Relaxed structures from a DFT study of a Si dangling bond (backed by three Si) near the interface of Al2O3 on Si(001)

They can include metastable forms and reference structures, such as a clean host or a free molecule. Learned potentials proposed many of the starting structures, and made any amorphous part.

A reaction's end (Al54H4O93Si104), relaxed in r2SCAN:
255
Lattice="10.8885 0 0 0 10.8885 0 0.0498 0.3116 31.9149" pbc="T T T"
O 1.47 4.257 0.04
O 4.057 7.116 0.149
Si 7.883 8.727 0.313
Si 8.364 2.584 0.549
Si 0.245 5.304 0.52
Si 4.875 5.765 0.462
Si 6.088 10.374 0.463
Si 10.674 0.42 0.689
Si 2.54 3.165 0.702
Si 3.042 8.286 0.751
H 6.269 6.23 1.095
Si 6.868 1.323 1.827
Si 1.373 6.982 1.813
Si 9.571 4.183 1.871
Si 9.429 9.678 1.851
Si 1.412 1.54 1.965
Si 7.119 7.31 1.998
Si 4.352 9.715 1.984
Si 4.046 4.296 2.055
Si 2.865 0.174 3.228
Si 5.558 2.845 3.158
Si 8.278 5.634 3.207
Si 0.028 8.36 3.162
Si 8.224 0.155 3.341
Si 0.008 2.873 3.327
Si 2.688 5.693 3.337
Si 5.53 8.313 3.402
Si 6.872 4.261 4.544
Si 1.428 9.701 4.545
Si 4.17 1.562 4.602
Si 9.616 6.996 4.605
Si 9.565 1.523 4.688
Si 1.38 4.261 4.659
Si 4.113 6.975 4.69
Si 6.898 9.683 4.72
Si 0.082 0.151 5.963
Si 5.503 0.189 6.003
Si 2.783 2.896 5.972
Si 8.205 2.925 5.982
Si 0.049 5.635 6.009
Si 5.504 5.583 5.962
Si 8.258 8.311 6.024
Si 2.753 8.364 5.985
Si 1.423 1.519 7.336
Si 4.144 4.247 7.333
Si 6.86 6.947 7.345
Si 4.122 9.708 7.348
Si 9.622 9.694 7.349
Si 6.864 1.552 7.361
Si 9.567 4.269 7.355
Si 1.422 6.993 7.362
Si 2.764 0.161 8.716
Si 8.249 0.171 8.694
Si 0.044 2.881 8.692
Si 5.488 2.905 8.708
Si 2.796 5.613 8.694
Si 8.216 5.611 8.726
Si 0.066 8.348 8.722
Si 5.493 8.328 8.691
Si 4.13 1.529 10.043
Si 1.414 4.25 10.036
Si 6.878 9.689 10.041
Si 9.584 1.525 10.095
Si 6.858 4.247 10.079
Si 4.152 6.96 10.077
Si 9.577 7.002 10.06
Si 1.407 9.695 10.103
Si 5.531 0.193 11.37
Si 2.752 2.864 11.392
Si 8.186 2.871 11.448
Si 0.053 5.629 11.376
Si 2.771 8.308 11.428
Si 8.219 8.338 11.443
Si 0.038 0.155 11.483
Si 5.546 5.627 11.452
Si 4.169 4.19 12.7
Si 9.549 4.304 12.716
Si 4.192 9.701 12.679
Si 1.412 1.534 12.815
Si 6.839 1.495 12.844
Si 1.389 6.946 12.789
Si 6.913 6.98 12.862
Si 9.528 9.695 12.859
Si 2.827 5.529 14.015
Si 10.848 2.952 14.065
Si 5.533 8.432 14.108
Si 2.86 11.001 14.066
Si 5.454 2.871 14.173
Si 8.278 5.581 14.236
Si 10.882 8.285 14.173
Si 8.155 0.156 14.284
Si 4.152 6.983 15.265
Si 1.448 4.199 15.371
Si 1.44 9.683 15.374
Si 9.501 1.668 15.528
Si 6.83 4.202 15.544
Si 4.103 1.48 15.565
Si 9.601 6.949 15.692
Si 6.77 9.688 15.724
Si 0.462 0.613 16.419
Si 2.162 2.29 16.577
Si 5.686 5.91 16.65
Si 2.673 8.145 16.622
Si 0.52 5.811 16.763
Si 7.954 2.731 17.05
Si 7.974 8.102 17.033
Si 5.59 0.433 17.099
O 1.575 7.022 17.169
O 6.852 6.907 17.296
O 6.963 1.386 17.514
H 0.148 0.322 17.847
H 4.888 5.369 17.768
O 3.599 8.727 17.799
O 2.198 2.356 18.241
O 0.429 5.038 18.206
O 8.52 8.753 18.402
O 8.29 3.35 18.48
O 5.189 0.372 18.736
Al 1.064 3.626 19.248
Al 1.61 0.849 19.283
O 1.499 10.024 19.273
Al 7.022 0.883 19.411
Al 3.74 8.263 19.454
O 8.783 0.608 19.602
O 2.507 4.671 19.584
O 5.442 7.617 19.591
O 0.342 2.051 19.68
Al 1.168 6.048 19.749
O 5.431 4.693 19.819
O 7.929 5.615 19.858
Al 8.649 9.635 19.937
Al 6.266 6.156 20.025
O 2.256 7.472 20
Al 7.629 3.778 20.148
O 10.697 7.205 20.091
O 6.583 2.292 20.316
O 6.909 10.162 20.321
Al 0.863 8.779 20.352
Al 4.434 11.086 20.421
O 2.889 1.04 20.509
Al 9.831 1.599 20.628
Al 3.913 4.423 20.563
O 0.286 4.678 20.575
Al 9.128 6.631 20.704
O 4.288 9.39 20.707
O 10.176 9.626 20.804
Al 6.032 8.703 20.974
O 8.084 8.106 21.088
O 9.074 3.133 21.162
O 4.137 3.029 21.617
O 6.11 6.617 21.778
O 5.23 0.723 21.924
O 10.614 0.926 22.043
O 6.931 4.053 22.05
O 3.413 5.493 21.99
Al 2.815 1.904 22.055
Al 5.853 2.492 22.061
Al 10.439 4.429 22.142
O 1.385 9.207 22.108
O 9.088 5.687 22.232
O 1.523 3.11 22.363
Al 10.647 10.027 22.516
Al 4.656 6.46 22.745
O 6.226 9.128 22.74
O 7.372 1.661 22.902
Al 8.21 8.438 22.893
Al 6.676 10.922 22.907
Al 8.329 3.111 22.971
Al 2.176 4.64 22.959
O 0.723 5.599 23.052
Al 7.226 5.57 23.096
O 10 8.295 23.174
O 2.184 0.892 23.333
O 3.986 7.956 23.261
O 8.361 10.211 23.255
O 10.073 3.165 23.446
Al 2.431 8.762 23.408
Al 0.431 1.802 23.507
Al 10.904 6.982 23.946
O 5.294 2.718 23.954
O 5.488 5.56 23.979
O 7.658 7.141 23.961
O 10.764 10.805 24.243
O 7.948 4.338 24.305
Al 4.987 9.168 24.276
O 2.995 4.112 24.405
O 5.743 10.816 24.498
O 1.466 7.834 24.572
Al 4.752 4.192 24.692
O 3.208 9.756 24.717
Al 9.148 10.475 24.841
Al 2.15 0.437 25.087
Al 5.08 1.411 25.078
O 1.041 2.046 25.29
O 10.242 6.151 25.352
Al 8.865 5.05 25.59
O 5.714 8.28 25.645
O 3.455 1.572 25.703
Al 7.405 7.67 25.652
O 8.561 9.04 25.703
Al 2.31 3.157 25.84
O 8.579 0.607 26.187
Al 1.999 8.43 26.197
O 7.716 6.082 26.445
O 1.443 10.213 26.438
O 5.889 2.006 26.544
O 4.472 4.323 26.469
O 1.827 4.904 26.505
O 3.47 7.424 26.744
O 9.865 4.209 26.806
Al 0.269 5.733 26.908
Al 3.357 5.688 27.021
Al 7.363 1.358 27.169
O 0.802 7.506 27.179
Al 5.184 8.097 27.412
Al 8.236 9.738 27.372
Al 4.714 2.827 27.646
O 2.709 2.878 27.73
O 7.258 8.274 27.673
Al 0.414 10.844 27.748
Al 9.682 2.96 27.987
O 9.944 9.705 27.968
O 7.973 2.629 28.174
Al 7.62 6.578 28.173
O 7.05 10.875 28.205
O 10.628 1.506 28.337
O 5.664 6.533 28.257
O 4.684 9.407 28.382
O 9.449 6.856 28.513
Al 10.649 8.112 28.49
O 4.421 1.332 28.749
O 0.517 5.2 28.669
O 3.3 5.263 28.801
Al 2.696 1.524 28.946
O 5.611 3.741 28.91
Al 1.901 4.168 28.876
O 1.796 10.921 28.942
Al 5.456 10.738 29.122
O 7.948 5.215 29.304
Al 4.986 5.352 29.336
Al 7.287 3.615 29.519
Al 9.813 5.39 29.613
O 9.905 3.498 29.679
O 1.65 2.676 29.911
O 0.596 8.549 29.882
Al 10.847 2.058 30.187
Al 1.397 9.926 30.386
O 5.688 10.937 30.838
O 0.384 0.415 31.038
O 5.36 5.437 30.997
O 7.534 3.175 31.155
O 10.313 6 31.152
O 2.621 9.618 31.515
H 3.445 2.881 31.555
O 9.787 1.99 31.889

A reaction's end (Al54H4O93Si104), relaxed in r2SCAN:
255
Lattice="10.8885 0 0 0 10.8885 0 0.0498 0.3116 31.9149" pbc="T T T"
O 1.447 4.243 0.035
O 4.031 7.093 0.106
Si 8.366 2.579 0.546
Si 0.234 5.295 0.524
Si 5.103 5.921 0.53
Si 6.001 10.429 0.49
Si 7.732 8.762 0.635
Si 10.693 0.439 0.677
Si 2.559 3.188 0.693
Si 3.039 8.255 0.713
Si 6.862 1.337 1.838
Si 1.379 6.962 1.804
Si 6.801 6.973 1.837
Si 9.561 4.166 1.872
Si 9.49 9.696 1.879
Si 1.428 1.549 1.955
Si 4.102 4.341 1.979
Si 4.309 9.68 1.998
Si 5.511 2.839 3.149
Si 2.838 0.156 3.231
Si 8.201 5.59 3.16
Si 0.03 8.314 3.171
Si 8.203 0.136 3.344
Si 10.892 2.856 3.319
Si 2.704 5.66 3.308
Si 5.539 8.269 3.37
Si 6.853 4.217 4.542
Si 1.414 9.674 4.549
Si 4.152 1.539 4.597
Si 1.379 4.248 4.64
Si 9.555 6.958 4.56
Si 9.562 1.501 4.68
Si 4.102 6.959 4.671
Si 6.878 9.643 4.705
Si 5.489 5.561 5.947
Si 0.068 0.126 5.962
Si 5.486 0.159 5.987
Si 2.767 2.876 5.965
Si 8.19 2.891 5.978
Si 0.018 5.614 5.971
Si 2.745 8.338 5.979
Si 8.243 8.284 6.012
Si 1.41 1.5 7.33
Si 4.13 4.227 7.324
Si 9.556 4.245 7.339
Si 6.844 6.922 7.335
Si 1.395 6.966 7.339
Si 4.11 9.685 7.343
Si 9.605 9.668 7.34
Si 6.847 1.52 7.352
Si 2.752 0.141 8.709
Si 8.233 0.145 8.688
Si 0.031 2.862 8.685
Si 5.476 2.883 8.697
Si 2.775 5.592 8.68
Si 8.205 5.588 8.714
Si 0.054 8.325 8.711
Si 5.481 8.305 8.685
Si 4.119 1.51 10.037
Si 1.401 4.23 10.029
Si 6.865 9.666 10.037
Si 9.57 1.504 10.086
Si 6.846 4.226 10.069
Si 4.133 6.939 10.066
Si 9.565 6.98 10.052
Si 1.394 9.674 10.094
Si 5.52 0.175 11.365
Si 2.742 2.848 11.386
Si 8.175 2.853 11.442
Si 0.042 5.612 11.371
Si 5.533 5.609 11.442
Si 2.759 8.291 11.422
Si 8.208 8.319 11.438
Si 0.026 0.137 11.476
Si 4.158 4.174 12.695
Si 9.537 4.288 12.711
Si 4.181 9.684 12.675
Si 1.401 1.518 12.81
Si 6.828 1.479 12.84
Si 1.378 6.93 12.785
Si 6.901 6.963 12.856
Si 9.517 9.678 12.854
Si 2.818 5.516 14.011
Si 10.84 2.938 14.061
Si 5.525 8.418 14.105
Si 2.85 10.988 14.063
Si 5.445 2.857 14.169
Si 8.269 5.568 14.232
Si 10.873 8.272 14.171
Si 8.147 0.142 14.282
Si 4.144 6.97 15.263
Si 1.439 4.188 15.369
Si 1.43 9.672 15.373
Si 9.494 1.656 15.527
Si 6.821 4.191 15.54
Si 4.095 1.467 15.563
Si 9.592 6.938 15.692
Si 6.761 9.677 15.725
Si 0.455 0.603 16.421
Si 2.156 2.281 16.576
Si 5.679 5.899 16.649
Si 2.668 8.137 16.62
Si 0.515 5.802 16.763
Si 7.947 2.725 17.048
Si 7.966 8.093 17.036
Si 5.585 0.426 17.101
O 1.569 7.015 17.169
O 6.844 6.895 17.3
O 6.958 1.379 17.516
H 0.142 0.314 17.85
H 4.878 5.358 17.765
O 3.596 8.72 17.795
O 2.199 2.353 18.239
O 0.429 5.033 18.208
O 8.512 8.747 18.404
O 8.28 3.349 18.477
O 5.185 0.371 18.739
Al 1.068 3.626 19.25
Al 1.614 0.851 19.287
O 1.507 10.026 19.278
Al 7.02 0.885 19.413
Al 3.74 8.268 19.454
O 8.782 0.61 19.603
O 2.512 4.671 19.585
O 5.443 7.623 19.591
O 0.344 2.052 19.681
Al 1.172 6.049 19.75
O 5.436 4.696 19.825
O 7.931 5.619 19.859
Al 8.649 9.636 19.937
Al 6.268 6.163 20.023
O 2.258 7.474 20.003
Al 7.626 3.781 20.148
O 10.7 7.207 20.092
O 6.582 2.293 20.321
O 6.908 10.164 20.323
Al 4.436 0.201 20.427
Al 0.866 8.781 20.354
O 2.892 1.047 20.515
Al 9.832 1.604 20.628
Al 3.917 4.427 20.568
O 0.292 4.679 20.579
Al 9.131 6.635 20.704
O 4.287 9.393 20.711
O 10.179 9.63 20.803
Al 6.031 8.705 20.979
O 8.089 8.111 21.09
O 9.073 3.136 21.162
O 4.14 3.035 21.626
O 6.112 6.628 21.777
O 5.23 0.729 21.932
O 10.619 0.933 22.043
O 3.417 5.497 21.996
Al 2.819 1.908 22.062
Al 5.855 2.499 22.069
O 6.934 4.059 22.054
Al 10.446 4.437 22.146
O 1.388 9.213 22.111
O 9.093 5.693 22.233
O 1.531 3.117 22.376
Al 10.651 10.036 22.516
Al 4.66 6.468 22.747
O 6.227 9.137 22.745
O 7.374 1.669 22.909
Al 8.216 8.446 22.893
Al 6.677 10.931 22.913
Al 8.333 3.12 22.972
Al 2.184 4.647 22.971
O 0.73 5.607 23.057
Al 7.231 5.577 23.098
O 10.006 8.304 23.179
O 2.184 0.894 23.336
O 3.991 7.963 23.264
O 8.363 10.22 23.253
O 10.077 3.171 23.447
Al 2.437 8.771 23.409
Al 0.434 1.809 23.512
Al 10.913 6.992 23.948
O 5.3 2.731 23.968
O 5.496 5.571 23.981
O 7.664 7.149 23.959
O 10.762 10.821 24.245
O 7.958 4.349 24.309
Al 4.991 9.178 24.28
O 3.002 4.129 24.423
O 5.746 10.828 24.507
O 1.474 7.843 24.575
Al 4.762 4.207 24.706
O 3.213 9.76 24.724
Al 9.146 10.487 24.84
Al 2.157 0.446 25.09
Al 5.085 1.424 25.092
O 1.048 2.06 25.297
O 10.258 6.16 25.357
Al 8.878 5.063 25.593
Al 7.408 7.679 25.648
O 5.719 8.288 25.648
O 3.457 1.578 25.704
O 8.562 9.049 25.702
Al 2.323 3.166 25.852
O 8.57 0.615 26.187
Al 2.011 8.442 26.198
O 7.726 6.097 26.446
O 1.445 10.224 26.436
O 4.5 4.346 26.484
O 1.856 4.917 26.544
O 5.886 2.021 26.564
O 9.879 4.225 26.811
O 3.479 7.439 26.758
Al 0.289 5.747 26.913
Al 3.397 5.705 27.061
Al 7.366 1.375 27.177
O 0.809 7.523 27.182
Al 5.193 8.111 27.417
Al 8.236 9.754 27.366
O 2.739 2.897 27.735
Al 4.733 2.866 27.677
O 7.258 8.29 27.681
Al 0.416 10.864 27.741
Al 9.681 2.981 27.994
O 9.945 9.725 27.96
O 7.97 2.652 28.177
Al 7.622 6.59 28.172
O 7.059 10.89 28.215
O 10.623 1.522 28.335
O 5.662 6.545 28.264
O 4.688 9.429 28.376
O 9.445 6.887 28.527
Al 10.651 8.133 28.483
O 0.524 5.228 28.68
O 4.436 1.356 28.772
O 3.322 5.282 28.845
Al 2.707 1.543 28.947
Al 1.913 4.196 28.877
O 1.804 10.941 28.932
O 5.607 3.779 28.955
Al 5.459 10.756 29.117
O 7.966 5.227 29.296
Al 5.007 5.402 29.416
Al 7.289 3.639 29.53
Al 9.819 5.411 29.617
O 9.912 3.516 29.683
O 1.651 2.693 29.895
O 0.573 8.579 29.888
Al 10.855 2.075 30.18
Al 1.407 9.942 30.375
O 5.706 10.918 30.836
O 0.395 0.429 31.029
O 5.528 5.556 31.034
O 7.535 3.16 31.152
O 10.294 6.018 31.166
H 8.201 8.696 31.165
H 3.427 2.875 31.53
O 2.627 9.622 31.501
O 9.785 1.986 31.881

A reaction's end (Al54H4O93Si104), relaxed in r2SCAN:
255
Lattice="10.8885 0 0 0 10.8885 0 0.0498 0.3116 31.9149" pbc="T T T"
O 1.398 4.179 0.091
O 3.992 7.067 0.135
Si 7.744 8.578 0.339
Si 6.043 10.32 0.481
Si 10.873 0.615 0.602
Si 8.36 2.559 0.558
Si 0.211 5.27 0.551
Si 5.098 5.92 0.554
Si 2.55 3.171 0.731
Si 3.018 8.242 0.748
H 10.165 10.219 1.056
Si 6.847 1.275 1.814
Si 1.349 6.935 1.826
Si 6.79 6.996 1.85
Si 9.524 4.154 1.894
Si 4.1 4.321 1.997
Si 4.316 9.655 2.011
Si 1.462 1.576 2.073
Si 9.079 9.296 2.077
Si 5.495 2.784 3.148
Si 8.142 5.561 3.178
Si 10.846 8.219 3.222
Si 2.826 0.083 3.272
Si 2.679 5.629 3.326
Si 8.151 0.109 3.374
Si 10.841 2.849 3.363
Si 5.503 8.229 3.4
Si 4.128 1.499 4.616
Si 6.81 4.174 4.556
Si 9.505 6.873 4.622
Si 1.348 9.628 4.565
Si 9.529 1.459 4.706
Si 1.353 4.225 4.671
Si 4.063 6.929 4.698
Si 6.824 9.609 4.74
Si 0.034 0.091 5.99
Si 5.444 0.124 6.025
Si 2.741 2.841 5.981
Si 8.151 2.854 5.995
Si 5.452 5.525 5.964
Si 10.874 5.559 6.024
Si 8.205 8.25 6.037
Si 2.691 8.298 5.998
Si 1.382 1.466 7.349
Si 4.098 4.194 7.344
Si 6.813 1.487 7.377
Si 9.517 4.194 7.372
Si 1.357 6.933 7.372
Si 6.806 6.886 7.355
Si 4.06 9.645 7.363
Si 9.57 9.633 7.364
Si 2.719 0.109 8.731
Si 8.201 0.113 8.71
Si 10.889 2.821 8.71
Si 5.444 2.854 8.718
Si 2.745 5.559 8.701
Si 8.172 5.556 8.733
Si 0.019 8.295 8.738
Si 5.442 8.271 8.701
Si 1.369 4.199 10.046
Si 4.089 1.48 10.054
Si 9.54 1.468 10.109
Si 6.815 4.196 10.089
Si 4.102 6.906 10.087
Si 9.531 6.949 10.071
Si 1.361 9.645 10.116
Si 6.829 9.634 10.051
Si 5.492 0.147 11.38
Si 2.713 2.819 11.4
Si 10.902 5.584 11.386
Si 2.731 8.262 11.439
Si 8.149 2.825 11.457
Si 5.506 5.582 11.46
Si 8.177 8.291 11.452
Si 10.887 10.996 11.498
Si 4.131 4.146 12.706
Si 9.511 4.261 12.725
Si 4.154 9.657 12.688
Si 1.377 1.491 12.825
Si 1.35 6.904 12.8
Si 6.804 1.45 12.853
Si 6.874 6.938 12.871
Si 9.488 9.649 12.87
Si 2.796 5.492 14.02
Si 10.819 2.916 14.072
Si 5.501 8.397 14.118
Si 2.827 10.962 14.075
Si 5.421 2.832 14.175
Si 8.246 5.546 14.243
Si 10.847 8.248 14.186
Si 8.125 11.006 14.296
Si 4.12 6.949 15.271
Si 1.417 4.169 15.377
Si 1.403 9.652 15.386
Si 9.476 1.635 15.535
Si 6.795 4.171 15.542
Si 4.078 1.442 15.568
Si 9.57 6.914 15.706
Si 6.739 9.653 15.737
Si 0.436 0.587 16.436
Si 2.144 2.264 16.578
Si 2.648 8.12 16.626
Si 5.655 5.878 16.654
Si 0.498 5.785 16.772
Si 7.933 2.716 17.044
Si 7.944 8.07 17.047
Si 5.574 0.411 17.107
O 1.552 6.998 17.188
O 6.825 6.866 17.316
O 6.948 1.369 17.517
H 4.849 5.335 17.764
O 3.59 8.713 17.786
H 0.124 0.301 17.865
O 2.211 2.345 18.24
O 0.419 5.016 18.217
O 8.497 8.735 18.409
O 8.268 3.351 18.468
O 5.181 0.364 18.745
Al 1.089 3.624 19.248
Al 1.623 0.85 19.288
O 1.53 10.024 19.27
Al 7.021 0.889 19.411
Al 3.745 8.28 19.448
O 8.785 0.616 19.596
O 2.535 4.678 19.557
O 5.45 7.642 19.57
O 0.352 2.055 19.675
Al 1.188 6.05 19.737
O 5.462 4.706 19.816
O 7.946 5.633 19.844
Al 8.654 9.643 19.932
Al 6.285 6.183 19.988
O 2.271 7.475 20.001
Al 7.623 3.796 20.137
O 10.714 7.207 20.079
O 6.586 2.3 20.316
Al 0.877 8.782 20.344
O 6.913 10.173 20.329
Al 4.442 0.2 20.43
O 2.9 1.049 20.512
Al 3.935 4.435 20.55
Al 9.833 1.617 20.616
O 0.337 4.678 20.59
Al 9.14 6.651 20.69
O 4.294 9.393 20.717
O 10.193 9.639 20.785
Al 6.041 8.703 20.979
O 9.079 3.153 21.145
O 8.106 8.125 21.085
O 4.154 3.045 21.608
O 6.125 6.656 21.747
O 5.234 0.741 21.932
O 10.623 0.946 22.029
O 6.946 4.077 22.043
O 3.433 5.503 21.98
Al 2.841 1.912 22.056
Al 5.866 2.513 22.059
Al 10.457 4.457 22.141
O 1.399 9.22 22.096
O 9.107 5.709 22.219
O 1.562 3.12 22.393
Al 10.664 10.05 22.5
Al 4.676 6.483 22.72
O 6.246 9.147 22.741
O 7.384 1.685 22.899
Al 8.234 8.463 22.886
Al 6.694 10.942 22.898
Al 8.345 3.135 22.957
Al 2.202 4.661 22.966
O 0.745 5.619 23.053
Al 7.251 5.596 23.082
O 4.009 7.974 23.246
O 10.023 8.321 23.166
O 8.382 10.237 23.235
O 2.189 0.883 23.309
O 10.09 3.185 23.429
Al 2.458 8.782 23.388
Al 0.45 1.821 23.493
O 5.312 2.757 23.947
Al 0.046 7.014 23.934
O 5.52 5.595 23.952
O 7.686 7.163 23.952
O 10.777 10.837 24.231
O 7.976 4.37 24.297
Al 5.011 9.19 24.266
O 3.022 4.18 24.437
O 5.77 10.842 24.495
O 1.498 7.855 24.558
Al 4.795 4.237 24.692
O 3.233 9.766 24.706
Al 9.161 10.511 24.824
Al 2.175 0.448 25.06
Al 5.113 1.442 25.068
O 1.069 2.074 25.276
O 10.282 6.185 25.345
O 3.477 1.58 25.643
Al 8.893 5.093 25.579
Al 7.43 7.704 25.642
O 5.739 8.305 25.633
O 8.583 9.073 25.685
Al 2.363 3.153 25.823
O 8.578 0.641 26.167
Al 2.038 8.467 26.177
O 7.753 6.126 26.446
O 1.472 10.242 26.414
O 5.908 2.05 26.538
O 4.575 4.401 26.465
O 1.889 4.913 26.617
O 3.506 7.472 26.737
O 9.904 4.253 26.786
Al 0.304 5.789 26.903
Al 3.467 5.743 27.04
Al 7.379 1.398 27.166
O 0.826 7.558 27.161
Al 5.227 8.153 27.411
Al 8.259 9.788 27.35
O 2.836 2.909 27.665
Al 4.796 2.918 27.666
O 7.274 8.326 27.657
Al 0.458 10.894 27.72
O 9.971 9.771 27.927
Al 9.688 3.01 27.962
O 7.983 2.681 28.159
Al 7.643 6.631 28.176
O 7.087 10.919 28.212
O 10.662 1.563 28.291
O 5.688 6.588 28.27
O 4.706 9.472 28.358
O 9.458 6.943 28.534
Al 10.67 8.181 28.463
Al 1.942 4.263 28.712
O 0.527 5.288 28.668
O 4.504 1.403 28.772
O 3.366 5.32 28.812
Al 2.776 1.6 28.911
O 1.871 10.998 28.89
O 5.648 3.826 28.951
Al 5.491 10.78 29.126
O 7.994 5.259 29.291
Al 5.034 5.441 29.422
Al 7.326 3.668 29.53
O 9.927 3.548 29.65
Al 9.84 5.454 29.611
O 1.704 2.79 29.788
O 0.615 8.673 29.837
Al 0.047 2.156 30.089
Al 1.491 10.001 30.337
O 5.678 10.908 30.852
O 0.551 0.572 30.98
O 7.565 3.161 31.146
O 5.527 5.57 31.05
O 10.315 6.014 31.175
O 2.61 9.622 31.543
H 3.354 2.789 31.567
O 9.814 2.004 31.88
